Relaxed point defects in La2Si2O7 (P21/c)

Each is one defect in a periodic cell, named by the atoms that it adds and removes. Nearby atoms may have rearranged, and its site needn't be the most stable one. Unless it was free, the lattice is the bulk crystal's, which may come from another functional.

One interstitial B atom (BLa16O56Si16, charge +1), loosely relaxed in r2SCAN:
89
Lattice="5.4439 -8.7944 0.0036 5.4439 8.7944 0.0036 0.0839 0 13.1854" pbc="T T T"
Si 1.491 -2.307 0.393
Si 6.983 -2.227 0.377
O 5.636 -3.071 0.785
O 5.601 5.65 0.821
O 1.385 -0.771 0.925
O 8.214 -3.136 1.016
O 6.977 -0.741 1.014
La 6.99 -5.278 1.054
O 2.764 -3.117 1.053
B 4.591 -7.002 1.2
O 3.685 2.332 1.209
La 6.91 3.358 1.202
O 8.84 1.623 1.72
O 5.813 -7.352 1.873
Si 1.038 -0.035 2.315
O 6.209 1.476 2.314
Si 6.642 -0.073 2.459
La 4.15 -2.836 3.047
La 4.077 6.029 3.089
O 5.338 -0.749 3.173
O 5.314 8.087 3.19
O 5.506 -4.825 3.285
O 2.326 0.141 3.254
O 2.649 3.615 3.307
O 8.135 3.665 3.417
O 5.52 4.065 3.378
O 7.889 -0.265 3.502
La 4.144 1.714 3.577
La 9.371 1.638 3.973
Si 6.861 -4.524 4.145
O 1.815 -2.861 4.177
O 7.177 -2.944 4.19
Si 6.892 4.358 4.213
O 4.513 6.679 5.348
O 4.391 -2.058 5.365
La 1.377 -0.964 5.406
La 6.723 -1.033 5.469
O 5.6 -7.572 5.608
O 6.75 -5.135 5.644
O 5.566 1.29 5.619
O 6.772 3.737 5.713
O 2.743 1.376 5.852
O 8.118 1.429 5.988
Si 6.816 -6.64 6.238
Si 6.725 2.227 6.316
Si 4.235 6.635 6.937
Si 4.148 -2.171 6.961
O 8.287 -1.405 7.336
O 4.097 -3.725 7.423
O 2.809 -1.347 7.396
O 4.291 5.11 7.481
O 5.406 -1.338 7.632
O 5.453 7.529 7.598
O 6.495 -6.649 7.805
La 4.208 0.958 7.81
La 9.7 0.962 7.811
O 6.424 2.22 7.89
O 3.704 2.922 8.855
O 3.774 -5.888 8.991
Si 4.099 -4.302 8.951
Si 4.134 4.47 8.962
La 1.478 -1.663 9.633
La 6.886 -1.722 9.628
O 5.511 -3.953 9.681
O 2.887 -3.652 9.826
O 8.353 -3.645 9.799
O 8.435 0.228 9.815
O 5.605 -8.133 9.875
O 2.967 0.322 9.926
O 5.486 4.665 9.86
La 6.982 -5.989 10.025
O 5.562 0.797 10.023
La 6.978 2.738 10.174
Si 9.792 0.033 10.694
Si 4.321 0.11 10.813
O 4.704 -1.452 10.868
O 4.736 7.286 10.895
O 5.617 -5.522 12.004
La 4.183 -3.33 11.998
O 1.859 -2.336 11.991
O 7.354 -2.247 11.98
La 4.22 5.358 11.995
O 9.621 0.843 12.076
O 2.955 3.143 12.121
O 4.127 0.701 12.317
O 8.457 3.212 12.335
O 5.545 2.99 12.442
Si 4.399 -6.425 12.562
Si 4.144 2.239 12.824

One interstitial B atom (BLa16O56Si16, charge -1), loosely relaxed in r2SCAN:
89
Lattice="5.4439 -8.7944 0.0036 5.4439 8.7944 0.0036 0.0839 0 13.1854" pbc="T T T"
Si 6.878 -2.258 0.36
Si 1.454 -2.204 0.374
O 5.508 -3.041 0.773
O 5.518 5.802 0.764
O 1.458 -0.68 0.921
O 6.877 -0.727 0.898
O 8.099 -3.144 1.018
O 2.662 -3.085 1.066
La 6.77 -5.421 1.221
O 9.084 2.335 1.25
B 4.223 2.5 1.249
La 6.748 3.481 1.277
O 3.158 1.692 1.546
O 6.11 -7.336 2.347
O 6.369 1.484 2.336
Si 1.246 -0.053 2.412
Si 6.714 -0.084 2.385
La 4.043 6.04 3.043
La 4.076 -2.665 3.08
O 5.487 -0.751 3.206
O 5.489 7.953 3.198
O 8.077 -0.324 3.259
O 5.517 -4.659 3.356
O 2.554 -0.256 3.372
O 2.65 3.688 3.427
O 8.133 3.68 3.437
La 9.484 1.674 3.545
O 5.588 4.259 3.574
La 4.127 1.787 3.682
Si 6.868 -4.433 4.242
O 7.287 -2.882 4.303
Si 6.995 4.387 4.356
O 2.031 -2.88 4.491
O 4.605 -2.076 5.376
La 6.834 -0.956 5.425
La 1.317 -0.907 5.418
O 4.44 6.816 5.372
O 5.528 -7.476 5.594
O 5.583 1.278 5.615
O 6.702 -5.054 5.737
O 8.174 1.33 5.819
O 6.872 3.681 5.818
O 2.683 1.45 5.882
Si 6.738 -6.585 6.272
Si 6.828 2.128 6.268
Si 4.245 -2.118 6.943
Si 4.181 6.671 6.953
O 2.866 -1.338 7.327
O 8.281 -1.32 7.423
O 4.105 5.108 7.389
O 4.258 -3.641 7.496
O 5.456 -1.239 7.639
O 5.426 7.499 7.653
La 4.211 0.98 7.76
La 9.641 0.962 7.799
O 6.55 2.022 7.843
O 6.458 -6.649 7.858
O 3.705 -5.86 8.844
O 3.759 2.941 8.925
Si 4.076 4.528 8.915
Si 4.098 -4.304 8.966
La 1.411 -1.699 9.634
O 5.486 4.885 9.638
La 6.864 -1.627 9.652
O 2.853 -3.656 9.791
O 8.296 -3.619 9.777
O 2.93 0.286 9.824
O 5.442 -4.103 9.868
O 8.384 0.324 9.933
O 5.547 0.661 9.899
O 5.518 -7.995 10.038
La 6.918 2.806 10.048
La 6.923 -6.039 10.147
Si 4.281 0.045 10.708
Si 9.724 0.115 10.842
O 4.626 -1.518 10.865
O 4.677 7.35 10.92
O 5.445 3.242 11.859
La 4.098 -3.434 12.04
O 1.847 -2.272 11.974
O 7.259 -2.291 11.959
La 4.109 5.425 12
O 4.126 0.794 12.125
O 8.272 3.151 12.144
O 2.852 3.18 12.165
O 9.507 0.739 12.325
O 5.41 -5.741 12.449
Si 4.254 2.358 12.528
Si 9.467 2.275 12.856

One interstitial B atom (BLa16O56Si16, charge -3), loosely relaxed in r2SCAN:
89
Lattice="5.4439 -8.7944 0.0036 5.4439 8.7944 0.0036 0.0839 0 13.1854" pbc="T T T"
Si 4.714 1.74 0.148
Si 1.455 -2.118 0.257
Si 7.006 -2.533 0.377
O 5.554 5.815 0.561
O 5.554 -3.142 0.771
O 1.314 -0.585 0.8
La 6.833 -5.622 0.914
O 8.154 -3.606 0.861
O 2.719 -2.887 0.996
O 3.486 2.286 1.087
O 3.936 -6.328 1.191
La 6.882 3.691 1.239
O 7.492 -1.312 1.304
B 6.043 1.31 1.487
Si 6.799 -0.187 2.286
Si 1.253 -0.142 2.367
O 1.03 1.445 2.51
O 5.944 2.25 2.704
La 3.916 6.146 2.915
La 4.164 -2.737 3.107
O 5.439 7.994 3.143
O 5.639 -0.913 3.239
O 2.607 -0.577 3.173
O 5.769 4.839 3.293
O 5.6 -4.75 3.359
O 8.036 -0.064 3.41
La 3.97 1.531 3.424
O 2.822 3.661 3.412
O 8.199 3.805 3.435
La 9.554 1.78 3.512
Si 6.985 -4.519 4.182
O 7.329 -2.944 4.305
Si 6.982 4.489 4.291
O 2.194 -2.934 4.811
O 4.397 6.849 5.337
O 4.638 -2.062 5.403
La 1.273 -0.963 5.396
La 6.82 -0.94 5.386
O 5.421 -7.49 5.526
O 5.448 1.162 5.635
O 6.511 3.608 5.565
O 6.808 -5.159 5.685
O 2.567 1.237 5.793
O 8.063 1.433 5.891
Si 6.69 -6.687 6.203
Si 6.635 2.14 6.225
Si 4.212 -2.149 6.95
Si 9.617 -2.108 6.924
O 2.849 -1.333 7.344
O 8.272 -1.334 7.418
O 4.206 5.127 7.359
O 4.125 -3.696 7.451
O 5.42 7.525 7.604
O 5.419 -1.311 7.701
O 6.375 -6.771 7.777
La 4.13 0.915 7.763
La 9.566 0.978 7.796
O 6.37 2.171 7.819
O 3.566 2.915 8.708
Si 4.002 4.457 8.828
O 9.073 2.919 8.92
Si 3.984 -4.3 8.958
O 8.232 -3.623 9.631
La 6.842 -1.699 9.657
La 1.342 -1.634 9.661
O 5.364 4.635 9.718
O 5.354 -4.025 9.797
O 2.748 -3.635 9.77
O 8.304 0.275 9.938
O 5.443 -8.132 10.011
O 2.866 0.306 9.967
O 5.441 0.77 9.976
La 6.827 -6.047 10.136
La 6.819 2.726 10.168
O 4.635 -1.506 10.782
Si 9.647 0.007 10.845
Si 4.239 0.065 10.821
O 4.591 7.242 10.941
O 1.954 -2.138 11.887
O 2.502 3.345 11.919
La 4.045 5.024 11.927
La 4.146 -3.387 12.001
O 7.218 -2.303 11.982
O 5.318 -5.772 12.184
O 8.216 3.194 12.167
O 4.181 0.566 12.346
O 9.413 0.727 12.296
O 5.355 2.976 12.319
Si 9.437 2.283 12.776

One interstitial B atom (BLa16O56Si16, charge -2, atomic moments summing to 0.5 μB), loosely relaxed in r2SCAN:
89
Lattice="5.4439 -8.7944 0.0036 5.4439 8.7944 0.0036 0.0839 0 13.1854" pbc="T T T"
Si 4.699 1.745 0.112
Si 1.465 -2.096 0.259
Si 7.016 -2.572 0.388
O 5.563 5.831 0.554
O 5.557 -3.146 0.798
O 1.341 -0.569 0.817
La 6.872 -5.655 0.907
O 8.167 -3.648 0.869
O 2.703 -2.898 1.018
O 3.518 2.149 1.164
O 9.255 2.412 1.209
La 6.876 3.737 1.214
O 7.54 -1.354 1.308
B 6.074 1.266 1.454
Si 6.846 -0.243 2.287
Si 1.267 -0.127 2.383
O 0.99 1.454 2.52
O 5.969 2.141 2.632
La 3.923 6.152 2.927
La 4.161 -2.733 3.107
O 5.603 -0.85 3.184
O 2.635 -0.501 3.2
O 5.48 7.961 3.158
O 5.732 4.755 3.264
O 5.569 -4.763 3.373
O 8.06 -0.076 3.397
O 2.795 3.655 3.438
O 8.175 3.806 3.407
La 3.942 1.579 3.547
La 9.559 1.815 3.545
Si 6.952 -4.503 4.188
O 7.281 -2.92 4.256
Si 6.965 4.49 4.269
O 2.158 -2.91 4.742
O 4.394 6.824 5.328
O 4.632 -2.051 5.39
La 1.265 -0.948 5.414
La 6.818 -0.938 5.395
O 5.432 -7.473 5.537
O 5.451 1.177 5.62
O 6.518 3.619 5.557
O 6.789 -5.122 5.702
O 2.58 1.29 5.785
O 8.062 1.431 5.877
Si 6.691 -6.655 6.216
Si 6.643 2.151 6.217
Si 4.218 -2.137 6.943
Si 9.616 -2.117 6.917
O 2.853 -1.321 7.332
O 8.267 -1.337 7.396
O 4.199 5.122 7.363
O 4.139 -3.68 7.452
O 5.415 7.523 7.597
O 5.427 -1.292 7.681
O 6.39 -6.765 7.79
La 4.129 0.931 7.769
La 9.578 0.978 7.793
O 6.37 2.177 7.807
O 3.564 2.916 8.724
Si 4.001 4.456 8.834
O 9.065 2.926 8.902
Si 3.989 -4.295 8.954
O 8.232 -3.625 9.644
La 6.85 -1.698 9.641
La 1.34 -1.634 9.658
O 5.363 4.635 9.725
O 5.354 -4.039 9.809
O 2.753 -3.63 9.771
O 8.306 0.269 9.919
O 5.443 -8.12 10.016
O 2.872 0.299 9.955
O 5.446 0.788 9.973
La 6.838 -6.054 10.147
La 6.836 2.742 10.127
O 4.654 -1.503 10.771
Si 9.642 0.013 10.839
Si 4.248 0.063 10.803
O 4.592 7.25 10.948
O 1.982 -2.114 11.895
O 2.536 3.293 11.948
La 4.036 5.046 11.912
La 4.162 -3.382 11.996
O 7.217 -2.341 11.992
O 5.313 -5.776 12.243
O 8.202 3.207 12.169
O 4.182 0.564 12.332
O 9.38 0.733 12.285
O 5.36 3.006 12.375
Si 9.411 2.281 12.786

One interstitial B atom (BLa16O56Si16, atomic moments summing to 0.5 μB), loosely relaxed in r2SCAN:
89
Lattice="5.4439 -8.7944 0.0036 5.4439 8.7944 0.0036 0.0839 0 13.1854" pbc="T T T"
Si 1.469 -2.269 0.385
Si 6.984 -2.199 0.368
O 5.618 -3.011 0.771
O 5.58 5.696 0.822
O 1.359 -0.725 0.897
O 2.743 -3.072 1.047
O 8.192 -3.116 1.028
O 6.981 -0.708 0.992
La 6.873 -5.27 1.098
B 4.574 -6.83 1.224
O 3.586 2.259 1.229
La 6.999 3.336 1.206
O 8.788 1.613 1.699
O 5.81 -7.299 1.96
Si 1.026 0.006 2.302
O 6.176 1.485 2.305
Si 6.649 -0.054 2.445
La 4.145 -2.842 3.03
La 4.094 6.036 3.071
O 5.362 -0.765 3.163
O 2.334 0.117 3.24
O 5.325 8.087 3.184
O 2.661 3.633 3.336
O 5.53 -4.738 3.427
O 8.143 3.687 3.429
O 5.528 4.077 3.38
O 7.891 -0.239 3.494
La 4.127 1.722 3.548
La 9.399 1.683 3.908
Si 6.922 -4.483 4.222
O 1.829 -2.856 4.185
Si 6.892 4.369 4.22
O 7.293 -2.917 4.276
O 4.589 6.642 5.345
O 4.414 -2.054 5.359
La 1.38 -0.948 5.376
La 6.733 -0.996 5.455
O 5.616 -7.533 5.59
O 5.563 1.307 5.617
O 6.846 -5.114 5.718
O 6.773 3.746 5.72
O 2.755 1.353 5.854
O 8.126 1.44 5.966
Si 1.398 2.152 6.247
Si 6.735 2.231 6.312
Si 4.155 -2.174 6.949
Si 4.263 6.621 6.924
O 8.302 -1.43 7.29
O 4.093 -3.729 7.413
O 2.815 -1.352 7.382
O 4.325 5.108 7.504
O 5.409 -1.345 7.636
O 5.462 7.536 7.593
O 6.513 -6.689 7.818
La 4.217 0.944 7.805
La 9.708 0.955 7.776
O 6.438 2.211 7.89
O 3.709 2.902 8.844
Si 4.095 -4.312 8.94
O 3.773 -5.899 8.971
Si 4.141 4.448 8.973
La 6.884 -1.759 9.622
La 1.465 -1.672 9.634
O 5.513 -3.963 9.654
O 8.428 0.187 9.729
O 2.889 -3.66 9.822
O 8.349 -3.676 9.799
O 5.597 -8.163 9.867
O 2.98 0.286 9.919
O 5.485 4.622 9.885
La 6.974 -6.01 10.043
O 5.568 0.77 10.032
La 6.994 2.712 10.189
Si 9.763 0.001 10.652
Si 4.325 0.082 10.825
O 4.712 -1.479 10.903
O 4.709 7.251 10.853
O 5.571 -5.569 11.939
La 4.167 -3.388 12.029
O 1.837 -2.329 11.982
O 7.371 -2.237 11.973
O 9.511 0.814 12.006
La 4.208 5.341 12.021
O 2.938 3.147 12.129
O 4.112 0.701 12.311
O 8.435 3.171 12.305
O 5.51 2.987 12.514
Si 4.386 -6.49 12.568
Si 4.1 2.229 12.861

One interstitial B atom (BLa16O56Si16, charge +2, atomic moments summing to 0.5 μB), loosely relaxed in r2SCAN:
89
Lattice="5.4439 -8.7944 0.0036 5.4439 8.7944 0.0036 0.0839 0 13.1854" pbc="T T T"
Si 6.735 -2.297 0.312
Si 1.421 -2.243 0.376
O 6.381 -0.723 0.594
B 8.942 0.24 0.696
O 9.419 1.543 0.684
O 5.498 5.739 0.802
O 5.459 -3.139 0.889
O 1.396 -0.707 0.893
O 2.653 -3.123 1.031
O 8.053 -2.97 1.036
La 6.733 3.507 1.136
O 3.856 2.471 1.219
La 6.978 -5.269 1.289
O 8.422 -0.167 1.91
Si 6.708 -0.083 2.054
O 6.359 1.47 2.196
O 6.401 -7.269 2.318
Si 1.345 -0.043 2.384
La 4.158 -2.737 3.051
La 4.123 6.09 3.141
O 5.896 -0.885 3.18
O 2.749 -0.281 3.195
O 8.214 3.558 3.272
O 5.631 4.058 3.309
O 5.565 8.097 3.25
O 5.65 -4.674 3.452
O 2.783 3.649 3.499
La 4.163 1.728 3.556
La 9.639 1.587 3.686
O 1.961 -2.952 4.215
Si 7.023 4.278 4.151
Si 6.998 -4.486 4.363
O 7.453 -2.943 4.481
O 4.48 -2.056 5.365
La 1.44 -1.014 5.42
O 4.665 6.681 5.411
La 6.821 -0.968 5.467
O 5.528 1.312 5.568
O 5.503 -7.544 5.658
O 6.861 3.671 5.653
O 6.802 -5.167 5.831
O 8.145 1.344 5.808
O 2.649 1.288 5.894
Si 6.782 2.159 6.224
Si 6.744 -6.702 6.353
Si 4.229 -2.198 6.955
Si 4.309 6.68 6.983
O 2.882 -1.401 7.425
O 8.373 -1.324 7.393
O 4.196 -3.743 7.468
O 4.309 5.156 7.519
O 5.461 -1.329 7.632
La 9.53 0.922 7.741
O 5.508 7.599 7.656
La 4.186 0.955 7.767
O 6.558 2.057 7.821
O 6.426 -6.81 7.945
O 3.664 2.944 8.841
O 3.76 -5.978 8.959
Si 4.06 -4.39 8.96
Si 4.082 4.497 8.974
La 1.524 -1.796 9.599
La 6.716 -1.725 9.647
O 5.408 -4.049 9.821
O 2.796 -3.777 9.783
O 8.266 -3.646 9.793
O 5.406 4.702 9.904
O 2.708 0.428 9.972
O 5.35 0.779 9.972
La 7.003 -5.891 10.132
La 6.876 2.714 10.14
O 8.154 0.247 10.217
O 4.772 7.417 10.623
O 4.399 -1.443 10.786
Si 4.098 0.149 10.802
Si 9.404 -0.119 11.155
O 4.866 -7.546 11.317
O 7.021 -2.525 11.911
La 4.114 -3.341 12.045
O 1.743 -2.351 11.97
La 4.116 5.478 12.001
O 8.424 3.122 12.146
O 2.927 3.25 12.157
O 4.004 0.781 12.301
O 5.518 3.037 12.34
Si 4.366 -6.449 12.437
O 5.576 -5.426 12.519
O 9.049 -0.521 12.751
Si 4.122 2.318 12.803

One interstitial Co atom (CoLa16O56Si16, charge +3, atomic moments summing to 3.8 μB), loosely relaxed in r2SCAN:
89
Lattice="5.4439 -8.7944 0.0036 5.4439 8.7944 0.0036 0.0839 0 13.1854" pbc="T T T"
Si 6.993 -1.987 0.288
Si 1.496 -2.333 0.371
O 6.649 -0.44 0.746
O 1.484 -0.762 0.804
O 5.902 -3.041 0.854
O 5.615 5.635 0.889
O 2.783 -3.155 1.012
O 8.515 -2.108 1.033
La 6.92 -5.348 1.149
La 6.704 3.413 1.145
O 3.746 2.434 1.207
O 8.997 1.613 1.289
Co 9.035 -0.315 1.419
O 6.324 -7.26 2.223
Si 1.163 -0.053 2.233
Si 6.472 0.026 2.321
O 6.127 1.576 2.365
O 5.085 8.18 2.653
O 7.952 -0.21 3.043
La 4.015 -2.735 3.079
O 5.344 -0.732 3.172
O 2.351 -0.358 3.296
O 8.123 3.683 3.337
O 2.678 3.754 3.338
La 4.174 5.867 3.264
O 5.495 -4.726 3.394
O 5.481 3.921 3.47
La 4.019 1.698 3.589
La 9.614 1.876 3.757
Si 6.878 -4.447 4.228
Si 6.884 4.276 4.229
O 7.074 5.882 4.18
O 7.262 -2.882 4.312
O 4.506 6.852 5.349
O 4.352 -2.101 5.371
O 5.596 -7.577 5.543
La 1.47 -1.009 5.533
La 6.784 -0.953 5.45
O 5.556 1.289 5.53
O 6.801 -5.156 5.682
O 8.161 1.334 5.741
O 6.88 3.681 5.738
O 2.73 1.311 5.816
Si 1.366 2.112 6.228
Si 6.8 2.129 6.217
Si 4.238 6.691 6.949
Si 4.235 -2.198 6.983
O 8.313 -1.316 7.369
O 4.232 5.134 7.4
O 4.294 -3.717 7.534
O 2.881 -1.411 7.457
O 5.494 -1.308 7.567
O 5.485 7.521 7.634
O 6.503 -6.753 7.806
La 4.24 0.927 7.797
La 9.646 0.954 7.791
O 6.559 1.977 7.804
O 3.71 2.907 8.81
O 9.108 2.874 8.899
Si 4.094 4.476 8.886
Si 4.106 -4.378 9.009
La 1.485 -1.726 9.643
La 6.897 -1.687 9.634
O 8.321 -3.653 9.746
O 5.463 4.677 9.763
O 5.452 -4.189 9.923
O 2.896 -3.698 9.859
O 2.953 0.253 9.929
O 5.51 -7.986 10.041
O 8.374 0.287 9.964
O 5.53 0.683 10.011
La 6.991 -6.102 10.063
La 6.92 2.672 10.112
Si 9.755 0.022 10.781
O 4.73 7.267 10.764
Si 4.287 0.044 10.854
O 4.682 -1.516 11.028
O 7.423 -2.25 11.937
La 4.273 5.368 11.884
La 4.138 -3.519 12.02
O 1.755 -2.507 11.966
O 2.83 3.2 12.155
O 4.057 0.764 12.297
O 8.242 2.928 12.322
O 5.425 3.08 12.338
O 9.596 0.499 12.36
O 5.33 -5.835 12.716
Si 4.061 2.298 12.794
Si 9.466 2.039 12.912

One interstitial Co atom (CoLa16O56Si16, charge +1, atomic moments summing to 2 μB), loosely relaxed in r2SCAN:
89
Lattice="5.4439 -8.7944 0.0036 5.4439 8.7944 0.0036 0.0839 0 13.1854" pbc="T T T"
Si 6.918 -2.304 0.354
Si 6.827 6.475 0.409
O 5.533 -3.069 0.763
O 1.322 -0.784 0.925
O 6.967 -0.797 0.945
O 5.472 5.652 0.859
O 8.14 -3.209 1.01
O 2.667 -3.127 1.042
La 6.75 -5.389 1.107
La 6.998 3.352 1.13
O 3.69 2.337 1.203
O 9.332 2.361 1.199
Co 4.235 4.251 1.701
O 6.342 1.454 2.233
O 1.027 1.505 2.325
Si 1.305 -0.075 2.388
Si 6.731 -0.096 2.389
La 4.048 -2.717 3.071
La 9.4 -2.369 3.228
O 5.488 -0.736 3.215
O 2.673 -0.385 3.219
O 5.587 -4.71 3.33
O 8.084 -0.267 3.302
O 2.783 3.743 3.313
O 5.55 3.97 3.278
O 5.487 8.188 3.274
O 8.176 3.674 3.389
La 4.123 1.61 3.536
La 9.636 1.73 3.584
Si 6.967 -4.454 4.169
Si 6.88 4.304 4.161
O 7.184 5.887 4.222
O 7.254 -2.869 4.324
O 4.379 -2.007 5.378
O 4.456 6.844 5.428
La 1.391 -0.972 5.452
La 6.746 -0.929 5.489
O 5.522 1.274 5.547
O 5.536 -7.501 5.559
O 6.86 -5.136 5.64
O 6.726 3.694 5.661
O 2.689 1.302 5.764
O 8.118 1.385 5.801
Si 6.794 -6.653 6.201
Si 6.745 2.17 6.215
Si 4.173 -2.131 6.975
Si 9.636 -2.088 7.019
O 2.823 -1.339 7.442
O 8.27 -1.303 7.438
O 4.177 -3.675 7.459
O 4.194 5.149 7.451
O 5.425 -1.275 7.626
O 5.443 7.551 7.665
O 6.519 -6.714 7.787
La 4.157 0.977 7.784
La 9.626 1.006 7.766
O 6.461 2.089 7.8
O 3.655 2.924 8.84
O 9.115 2.932 8.893
Si 4.038 4.485 8.925
Si 4.036 -4.294 8.959
La 1.396 -1.644 9.668
La 6.848 -1.65 9.664
O 5.399 -4.038 9.823
O 2.804 -3.635 9.793
O 8.248 -3.648 9.76
O 5.396 4.703 9.808
O 8.308 0.365 9.948
O 5.473 -8.024 9.973
O 2.877 0.336 9.952
O 5.47 0.75 9.995
La 6.882 -6.039 10.088
La 6.891 2.718 10.104
O 10.037 -1.474 10.826
Si 4.235 0.094 10.825
Si 9.68 0.097 10.789
O 4.6 -1.473 10.907
La 4.132 5.357 11.908
La 4.091 -3.423 11.989
O 1.679 -2.417 11.997
O 7.28 -2.322 11.955
O 2.858 3.126 12.105
O 8.316 3.081 12.147
O 5.467 -5.748 12.288
O 4.08 0.72 12.321
O 9.564 0.691 12.304
O 5.471 3.032 12.383
Si 9.583 2.236 12.776
Si 4.086 2.271 12.787

One interstitial Co atom (CoLa16O56Si16, charge -1), loosely relaxed in r2SCAN:
89
Lattice="5.4439 -8.7944 0.0036 5.4439 8.7944 0.0036 0.0839 0 13.1854" pbc="T T T"
Si 6.799 -2.156 0.353
Si 6.823 6.551 0.417
O 5.42 -2.951 0.736
O 6.78 -0.601 0.842
O 1.49 -0.693 0.885
O 5.371 5.971 0.913
O 2.578 -3.152 1.068
O 7.983 -2.977 1.119
La 6.936 3.29 1.081
La 6.974 -5.286 1.151
O 9.273 2.246 1.218
O 3.855 2.37 1.161
Co 4.775 4.105 1.232
O 1.004 1.544 2.27
Si 6.731 -0.102 2.396
Si 1.336 -0.03 2.367
O 6.391 1.467 2.461
La 4.043 -2.731 3.041
La 4.06 6.127 3.091
O 5.534 -0.828 3.215
O 8.124 -0.379 3.207
O 5.525 8.143 3.204
O 5.591 -4.639 3.307
O 2.681 -0.306 3.254
O 2.707 3.649 3.405
O 8.175 3.641 3.415
La 9.591 1.645 3.504
O 5.504 4.022 3.531
La 4.181 1.739 3.559
Si 6.924 -4.467 4.229
Si 6.937 4.284 4.253
O 7.282 5.866 4.3
O 7.35 -2.928 4.417
O 4.465 -2.077 5.367
La 1.375 -0.969 5.402
La 6.791 -0.969 5.434
O 4.513 6.798 5.398
O 5.53 -7.545 5.559
O 5.528 1.286 5.57
O 6.716 -5.139 5.694
O 8.129 1.29 5.78
O 2.687 1.354 5.796
O 6.869 3.661 5.767
Si 6.757 -6.667 6.223
Si 6.791 2.112 6.237
Si 4.21 -2.15 6.955
Si 4.226 6.667 6.978
O 2.855 -1.349 7.386
O 8.304 -1.342 7.418
O 4.213 -3.677 7.49
O 4.206 5.121 7.465
O 5.452 -1.286 7.613
O 5.464 7.514 7.664
O 6.496 -6.741 7.809
La 4.175 0.952 7.777
La 9.627 0.951 7.763
O 6.519 1.987 7.821
O 9.128 2.899 8.84
O 3.684 2.906 8.857
Si 4.038 -4.332 8.968
Si 4.04 4.477 8.957
La 1.39 -1.707 9.669
La 6.821 -1.663 9.667
O 2.784 -3.691 9.782
O 8.218 -3.668 9.751
O 5.393 4.718 9.83
O 5.384 -4.102 9.865
O 2.855 0.305 9.908
O 5.473 -8.032 9.963
O 8.317 0.33 9.967
O 5.454 0.659 9.976
La 6.91 -6.067 10.115
La 6.901 2.67 10.116
Si 4.196 0.046 10.811
Si 9.702 0.075 10.797
O 4.622 7.305 10.817
O 4.53 -1.532 10.881
La 4.058 -3.46 12.021
O 1.677 -2.418 12.005
O 7.216 -2.276 11.961
La 4.093 5.377 12.031
O 5.61 2.72 12.134
O 2.917 3.109 12.055
O 8.423 3.068 12.101
O 3.988 0.679 12.292
O 9.628 0.672 12.307
O 5.548 -5.768 12.412
Si 4.165 2.256 12.716
Si 4.193 -6.583 12.813

One interstitial Co atom (CoLa16O56Si16, atomic moments summing to 1.1 μB), loosely relaxed in r2SCAN:
89
Lattice="5.4439 -8.7944 0.0036 5.4439 8.7944 0.0036 0.0839 0 13.1854" pbc="T T T"
Si 1.415 -2.273 0.39
Si 6.898 -2.248 0.365
O 5.528 -3.035 0.788
O 5.494 5.724 0.822
O 1.378 -0.74 0.915
O 6.899 -0.714 0.893
O 2.671 -3.112 1.046
La 6.815 -5.352 1.118
O 8.134 -3.092 1.061
La 6.896 3.399 1.119
O 3.735 2.297 1.202
O 9.247 2.35 1.208
Co 4.173 4.263 1.582
O 0.957 1.523 2.278
O 6.347 1.487 2.294
Si 6.73 -0.073 2.379
Si 1.299 -0.043 2.381
La 4.058 -2.723 3.061
O 5.501 -0.746 3.205
O 2.662 -0.317 3.236
La 4.037 6.3 3.166
O 5.559 -4.692 3.347
O 8.091 -0.28 3.264
O 2.716 3.654 3.349
O 5.523 4.051 3.303
O 5.498 8.182 3.262
O 8.154 3.681 3.382
La 4.142 1.651 3.541
La 9.601 1.722 3.54
Si 6.938 -4.47 4.196
Si 6.879 4.32 4.17
O 7.29 -2.9 4.335
O 7.22 5.897 4.255
O 4.43 -2.034 5.37
La 1.374 -0.954 5.437
La 6.784 -0.95 5.448
O 4.499 6.825 5.43
O 5.527 -7.503 5.558
O 5.527 1.259 5.56
O 6.806 -5.122 5.681
O 6.723 3.681 5.662
O 2.679 1.33 5.799
O 8.122 1.373 5.798
Si 6.768 -6.647 6.221
Si 6.752 2.157 6.215
Si 4.193 -2.138 6.963
Si 4.211 6.694 7.008
O 2.841 -1.341 7.412
O 8.282 -1.32 7.422
O 4.185 -3.679 7.465
O 4.206 5.142 7.467
O 5.442 -1.283 7.62
O 5.444 7.549 7.684
O 6.481 -6.714 7.805
La 4.171 0.964 7.775
La 9.616 0.987 7.772
O 6.475 2.085 7.802
O 3.655 2.915 8.84
O 9.114 2.922 8.891
Si 4.039 4.476 8.941
Si 4.035 -4.304 8.963
La 1.394 -1.659 9.676
La 6.852 -1.67 9.66
O 5.398 -4.059 9.829
O 8.24 -3.663 9.764
O 2.801 -3.644 9.788
O 5.397 4.694 9.822
O 2.883 0.318 9.932
O 8.323 0.325 9.948
O 5.476 -8.039 9.989
O 5.474 0.736 9.984
La 6.877 -6.056 10.1
La 6.883 2.714 10.12
Si 4.238 0.077 10.812
Si 9.689 0.078 10.812
O 4.613 -1.49 10.873
O 4.621 7.309 10.885
La 4.107 -3.422 12.007
O 1.77 -2.355 11.988
O 7.249 -2.34 11.964
La 4.118 5.316 11.971
O 2.854 3.071 12.093
O 8.313 3.117 12.139
O 5.456 -5.736 12.331
O 4.069 0.688 12.31
O 9.542 0.715 12.304
O 5.497 2.942 12.29
Si 4.103 2.246 12.779
Si 9.556 2.256 12.798
